Relaxed structures from a DFT study of the reaction SiH2I2(g) → SiH2I* + I* (dissociative adsorption) at the two atoms of one dimer (bare Si and bare Si) on otherwise Cl-covered Si(001)-2×1

They can include metastable forms and reference structures, such as a clean host or a free molecule. Learned potentials proposed many of the starting structures, and made any amorphous part.

A slab (Cl14H34I2Si113), relaxed in r2SCAN+rVV10 with the first 64 atoms held:
163
Lattice="15.3748 0 0 0 15.3748 0 0 0 27.5" pbc="T T F"
H 1.922 0.789 6
H 5.766 0.789 6
H 9.609 0.789 6
H 13.453 0.789 6
H 1.922 3.055 6
H 5.766 3.055 6
H 9.609 3.055 6
H 13.453 3.055 6
H 1.922 4.633 6
H 5.766 4.633 6
H 9.609 4.633 6
H 13.453 4.633 6
H 1.922 6.899 6
H 5.766 6.899 6
H 9.609 6.899 6
H 13.453 6.899 6
H 1.922 8.476 6
H 5.766 8.476 6
H 9.609 8.476 6
H 13.453 8.476 6
H 1.922 10.742 6
H 5.766 10.742 6
H 9.609 10.742 6
H 13.453 10.742 6
H 1.922 12.32 6
H 5.766 12.32 6
H 9.609 12.32 6
H 13.453 12.32 6
H 1.922 14.586 6
H 5.766 14.586 6
H 9.609 14.586 6
H 13.453 14.586 6
Si 1.922 1.922 6.968
Si 5.766 1.922 6.968
Si 9.609 1.922 6.968
Si 13.453 1.922 6.968
Si 1.922 5.766 6.968
Si 5.766 5.766 6.968
Si 9.609 5.766 6.968
Si 13.453 5.766 6.968
Si 1.922 9.609 6.968
Si 5.766 9.609 6.968
Si 9.609 9.609 6.968
Si 13.453 9.609 6.968
Si 1.922 13.453 6.968
Si 5.766 13.453 6.968
Si 9.609 13.453 6.968
Si 13.453 13.453 6.968
Si 0 1.922 8.327
Si 3.844 1.922 8.327
Si 7.687 1.922 8.327
Si 11.531 1.922 8.327
Si 0 5.766 8.327
Si 3.844 5.766 8.327
Si 7.687 5.766 8.327
Si 11.531 5.766 8.327
Si 0 9.609 8.327
Si 3.844 9.609 8.327
Si 7.687 9.609 8.327
Si 11.531 9.609 8.327
Si 0 13.453 8.327
Si 3.844 13.453 8.327
Si 7.687 13.453 8.327
Si 11.531 13.453 8.327
Si 3.872 0 9.683
Si 7.654 0 9.683
Si 11.557 0 9.685
Si 15.341 0 9.685
Si 3.881 3.845 9.687
Si 7.657 3.843 9.683
Si 11.562 3.842 9.681
Si 15.344 3.844 9.685
Si 3.878 7.687 9.683
Si 7.657 7.687 9.686
Si 11.556 7.687 9.683
Si 15.344 7.687 9.685
Si 3.881 11.529 9.687
Si 7.657 11.532 9.683
Si 11.563 11.533 9.681
Si 15.344 11.531 9.685
Si 1.92 0 10.963
Si 9.604 0 10.966
Si 1.924 3.844 10.962
Si 9.611 3.84 10.957
Si 1.924 7.687 10.96
Si 9.609 7.688 10.969
Si 1.924 11.531 10.962
Si 9.611 11.535 10.957
Si 5.762 0 11.117
Si 13.448 0 11.119
Si 13.45 3.845 11.12
Si 5.773 3.852 11.127
Si 5.765 7.687 11.123
Si 13.448 7.687 11.115
Si 5.773 11.522 11.127
Si 13.45 11.53 11.119
Si 1.92 1.922 12.286
Si 9.6 1.923 12.285
Si 1.928 5.766 12.284
Si 9.582 5.756 12.281
Si 1.928 9.609 12.284
Si 9.582 9.619 12.281
Si 1.92 13.453 12.286
Si 9.601 13.452 12.284
Si 5.764 1.922 12.512
Si 13.447 1.923 12.517
Si 5.795 5.774 12.531
Si 13.446 5.771 12.517
Si 5.795 9.601 12.531
Si 13.446 9.604 12.517
Si 5.763 13.452 12.512
Si 13.447 13.452 12.517
Si 0.089 1.921 13.766
Si 3.75 1.922 13.766
Si 7.772 1.928 13.77
Si 11.43 1.921 13.765
Si 0.093 5.764 13.76
Si 3.763 5.765 13.76
Si 11.421 5.753 13.758
Si 7.803 5.857 13.802
Si 7.803 9.517 13.802
Si 0.092 9.61 13.76
Si 3.763 9.61 13.76
Si 11.421 9.622 13.758
Si 7.772 13.448 13.769
Si 0.089 13.453 13.766
Si 3.75 13.452 13.766
Si 11.429 13.453 13.766
Si 10.575 7.687 14.8
Si 0.711 0 14.979
Si 3.13 0 14.978
Si 8.391 0 14.979
Si 10.809 0 14.978
Si 0.711 3.845 14.974
Si 3.131 3.847 14.976
Si 10.782 3.838 14.969
Si 8.365 3.879 14.953
Si 0.726 7.687 14.962
Si 3.145 7.687 14.97
Si 0.711 11.53 14.974
Si 3.131 11.528 14.977
Si 8.363 11.497 14.952
Si 10.78 11.536 14.97
Si 8.225 7.687 15.273
Cl 0.007 0 16.916
Cl 3.832 0.001 16.916
Cl 7.694 0 16.919
Cl 11.518 0 16.914
Cl 3.824 3.844 16.918
Cl 11.471 3.826 16.922
Cl 7.686 3.882 16.911
Cl 15.369 3.853 16.909
Cl 0.019 7.686 16.913
Cl 3.857 7.688 16.907
Cl 3.821 11.531 16.919
Cl 7.678 11.5 16.908
Cl 11.465 11.544 16.925
Cl 15.368 11.52 16.909
I 11.691 7.687 17.269
H 8.828 8.994 18.122
H 8.805 6.469 18.181
Si 9.482 7.734 18.505
I 10.133 7.782 20.849

A slab (Cl14H34I2Si113), relaxed in r2SCAN+rVV10 with the first 64 atoms held:
163
Lattice="15.3748 0 0 0 15.3748 0 0 0 27.5" pbc="T T F"
H 1.922 0.789 6
H 5.766 0.789 6
H 9.609 0.789 6
H 13.453 0.789 6
H 1.922 3.055 6
H 5.766 3.055 6
H 9.609 3.055 6
H 13.453 3.055 6
H 1.922 4.633 6
H 5.766 4.633 6
H 9.609 4.633 6
H 13.453 4.633 6
H 1.922 6.899 6
H 5.766 6.899 6
H 9.609 6.899 6
H 13.453 6.899 6
H 1.922 8.476 6
H 5.766 8.476 6
H 9.609 8.476 6
H 13.453 8.476 6
H 1.922 10.742 6
H 5.766 10.742 6
H 9.609 10.742 6
H 13.453 10.742 6
H 1.922 12.32 6
H 5.766 12.32 6
H 9.609 12.32 6
H 13.453 12.32 6
H 1.922 14.586 6
H 5.766 14.586 6
H 9.609 14.586 6
H 13.453 14.586 6
Si 1.922 1.922 6.968
Si 5.766 1.922 6.968
Si 9.609 1.922 6.968
Si 13.453 1.922 6.968
Si 1.922 5.766 6.968
Si 5.766 5.766 6.968
Si 9.609 5.766 6.968
Si 13.453 5.766 6.968
Si 1.922 9.609 6.968
Si 5.766 9.609 6.968
Si 9.609 9.609 6.968
Si 13.453 9.609 6.968
Si 1.922 13.453 6.968
Si 5.766 13.453 6.968
Si 9.609 13.453 6.968
Si 13.453 13.453 6.968
Si 0 1.922 8.327
Si 3.844 1.922 8.327
Si 7.687 1.922 8.327
Si 11.531 1.922 8.327
Si 0 5.766 8.327
Si 3.844 5.766 8.327
Si 7.687 5.766 8.327
Si 11.531 5.766 8.327
Si 0 9.609 8.327
Si 3.844 9.609 8.327
Si 7.687 9.609 8.327
Si 11.531 9.609 8.327
Si 0 13.453 8.327
Si 3.844 13.453 8.327
Si 7.687 13.453 8.327
Si 11.531 13.453 8.327
Si 3.872 0 9.682
Si 7.654 0 9.682
Si 11.559 -0.001 9.683
Si 15.342 0 9.685
Si 3.88 3.846 9.688
Si 7.657 3.842 9.681
Si 11.564 3.842 9.681
Si 15.343 3.845 9.686
Si 3.878 7.687 9.684
Si 7.657 7.687 9.686
Si 11.554 7.687 9.685
Si 15.343 7.687 9.686
Si 3.881 11.529 9.687
Si 7.657 11.533 9.681
Si 11.564 11.532 9.681
Si 15.343 11.53 9.685
Si 1.92 0.001 10.964
Si 1.922 3.845 10.962
Si 9.611 3.839 10.954
Si 1.923 7.688 10.961
Si 9.607 7.685 10.972
Si 1.924 11.531 10.961
Si 9.612 11.534 10.955
Si 9.607 15.372 10.961
Si 5.761 -0.001 11.114
Si 13.449 0.001 11.12
Si 13.45 3.848 11.123
Si 5.773 3.853 11.126
Si 5.766 7.688 11.122
Si 13.447 7.687 11.118
Si 5.774 11.522 11.126
Si 13.451 11.528 11.122
Si 1.92 1.923 12.286
Si 9.604 1.92 12.277
Si 1.925 5.767 12.285
Si 9.576 5.751 12.283
Si 1.928 9.61 12.283
Si 9.58 9.619 12.281
Si 1.921 13.453 12.285
Si 9.602 13.451 12.281
Si 5.761 1.922 12.507
Si 13.446 1.925 12.519
Si 5.799 5.774 12.53
Si 13.443 5.773 12.525
Si 5.801 9.603 12.529
Si 13.446 9.602 12.522
Si 5.764 13.453 12.51
Si 13.448 13.452 12.517
Si 0.089 1.922 13.766
Si 3.75 1.924 13.767
Si 7.773 1.922 13.753
Si 11.427 1.923 13.767
Si 0.093 5.77 13.769
Si 3.766 5.763 13.754
Si 11.412 5.759 13.763
Si 7.802 5.867 13.81
Si 7.806 9.515 13.806
Si 0.096 9.608 13.765
Si 3.768 9.614 13.753
Si 11.417 9.621 13.76
Si 7.773 13.445 13.764
Si 0.09 13.454 13.765
Si 3.751 13.453 13.766
Si 11.429 13.453 13.764
Si 10.553 7.691 14.8
Si 8.347 3.87 14.94
Si 0.712 0.001 14.978
Si 3.13 0 14.977
Si 8.389 -0.001 14.972
Si 10.806 -0.001 14.976
Si 0.711 3.846 14.974
Si 3.13 3.849 14.976
Si 10.768 3.841 14.968
Si 0.75 7.691 14.968
Si 3.165 7.689 14.96
Si 0.714 11.531 14.974
Si 3.134 11.528 14.975
Si 8.363 11.498 14.954
Si 10.78 11.538 14.97
Si 8.208 7.694 15.298
Cl 0.007 -0.001 16.915
Cl 3.832 0.001 16.915
Cl 11.51 0.002 16.915
Cl 3.812 3.85 16.921
Cl 7.61 3.793 16.879
Cl 11.461 3.824 16.93
Cl 15.368 3.854 16.91
Cl 0.112 7.703 16.941
Cl 3.897 7.69 16.889
Cl 3.824 11.529 16.917
Cl 7.678 11.513 16.905
Cl 15.373 11.523 16.91
Cl 11.478 11.553 16.919
Cl 7.69 15.37 16.911
I 11.838 7.71 17.214
H 9.175 5.938 17.572
Si 9.928 6.741 18.545
I 8.602 8.506 19.499
H 10.635 5.977 19.591

A slab (Cl14H34I2Si113), relaxed in r2SCAN+rVV10 with the first 64 atoms held:
163
Lattice="15.3748 0 0 0 15.3748 0 0 0 27.5" pbc="T T F"
H 1.922 0.789 6
H 5.766 0.789 6
H 9.609 0.789 6
H 13.453 0.789 6
H 1.922 3.055 6
H 5.766 3.055 6
H 9.609 3.055 6
H 13.453 3.055 6
H 1.922 4.633 6
H 5.766 4.633 6
H 9.609 4.633 6
H 13.453 4.633 6
H 1.922 6.899 6
H 5.766 6.899 6
H 9.609 6.899 6
H 13.453 6.899 6
H 1.922 8.476 6
H 5.766 8.476 6
H 9.609 8.476 6
H 13.453 8.476 6
H 1.922 10.742 6
H 5.766 10.742 6
H 9.609 10.742 6
H 13.453 10.742 6
H 1.922 12.32 6
H 5.766 12.32 6
H 9.609 12.32 6
H 13.453 12.32 6
H 1.922 14.586 6
H 5.766 14.586 6
H 9.609 14.586 6
H 13.453 14.586 6
Si 1.922 1.922 6.968
Si 5.766 1.922 6.968
Si 9.609 1.922 6.968
Si 13.453 1.922 6.968
Si 1.922 5.766 6.968
Si 5.766 5.766 6.968
Si 9.609 5.766 6.968
Si 13.453 5.766 6.968
Si 1.922 9.609 6.968
Si 5.766 9.609 6.968
Si 9.609 9.609 6.968
Si 13.453 9.609 6.968
Si 1.922 13.453 6.968
Si 5.766 13.453 6.968
Si 9.609 13.453 6.968
Si 13.453 13.453 6.968
Si 0 1.922 8.327
Si 3.844 1.922 8.327
Si 7.687 1.922 8.327
Si 11.531 1.922 8.327
Si 0 5.766 8.327
Si 3.844 5.766 8.327
Si 7.687 5.766 8.327
Si 11.531 5.766 8.327
Si 0 9.609 8.327
Si 3.844 9.609 8.327
Si 7.687 9.609 8.327
Si 11.531 9.609 8.327
Si 0 13.453 8.327
Si 3.844 13.453 8.327
Si 7.687 13.453 8.327
Si 11.531 13.453 8.327
Si 3.87 0 9.682
Si 7.65 0 9.679
Si 11.558 0 9.682
Si 15.342 0 9.684
Si 3.88 3.845 9.687
Si 7.655 3.843 9.68
Si 11.565 3.841 9.677
Si 15.344 3.845 9.685
Si 3.88 7.688 9.684
Si 7.659 7.689 9.689
Si 11.553 7.688 9.686
Si 15.342 7.688 9.687
Si 3.883 11.529 9.688
Si 7.661 11.53 9.686
Si 11.565 11.532 9.68
Si 15.343 11.529 9.687
Si 9.612 3.838 10.947
Si 1.918 0 10.965
Si 9.601 0.003 10.955
Si 1.924 3.843 10.962
Si 1.925 7.688 10.96
Si 9.61 7.694 10.98
Si 1.926 11.532 10.96
Si 9.619 11.53 10.961
Si 5.758 -0.001 11.114
Si 13.449 0 11.116
Si 13.449 3.845 11.119
Si 5.772 3.853 11.127
Si 5.766 7.689 11.126
Si 13.444 7.69 11.119
Si 5.776 11.52 11.13
Si 13.447 11.526 11.124
Si 1.917 1.923 12.287
Si 9.595 1.923 12.273
Si 1.927 5.766 12.283
Si 9.579 5.752 12.275
Si 1.931 9.611 12.281
Si 9.592 9.62 12.308
Si 1.919 13.452 12.287
Si 9.598 13.458 12.271
Si 5.759 1.921 12.509
Si 13.448 1.922 12.513
Si 5.793 5.774 12.532
Si 13.445 5.772 12.518
Si 5.798 9.599 12.54
Si 13.438 9.602 12.531
Si 5.76 13.453 12.51
Si 13.447 13.452 12.514
Si 11.425 1.915 13.749
Si 11.423 13.458 13.75
Si 0.086 1.922 13.767
Si 3.747 1.923 13.766
Si 7.768 1.925 13.761
Si 11.418 5.739 13.759
Si 0.093 5.766 13.759
Si 3.761 5.765 13.761
Si 7.805 5.847 13.8
Si 7.808 9.521 13.822
Si 0.095 9.612 13.753
Si 3.763 9.61 13.763
Si 11.427 9.617 13.817
Si 0.087 13.454 13.766
Si 3.748 13.452 13.768
Si 7.773 13.45 13.757
Si 10.511 7.66 14.763
Si 0.709 0 14.979
Si 3.128 0 14.979
Si 8.389 0 14.971
Si 10.806 0.001 14.969
Si 0.71 3.847 14.975
Si 3.13 3.847 14.978
Si 10.769 3.823 14.952
Si 8.356 3.869 14.953
Si 0.727 7.691 14.955
Si 3.143 7.688 14.971
Si 0.708 11.529 14.972
Si 3.127 11.528 14.979
Si 8.352 11.511 14.961
Si 10.771 11.562 14.978
Si 8.211 7.674 15.279
H 11.316 7.463 16.454
Cl 3.829 0.001 16.916
Cl 7.692 0.008 16.91
Cl 11.522 0.03 16.902
Cl 3.822 3.844 16.918
Cl 11.46 3.836 16.897
Cl 7.688 3.875 16.907
Cl 15.366 3.859 16.91
Cl 0.008 7.698 16.897
Cl 3.848 7.687 16.909
Cl 3.807 11.531 16.924
Cl 15.359 11.514 16.905
Cl 7.625 11.573 16.896
Cl 11.481 11.694 16.918
Cl 0.008 15.373 16.917
H 12.626 9.151 17.584
Si 11.692 8.049 17.87
I 9.603 8.793 18.794
I 12.756 6.358 19.217
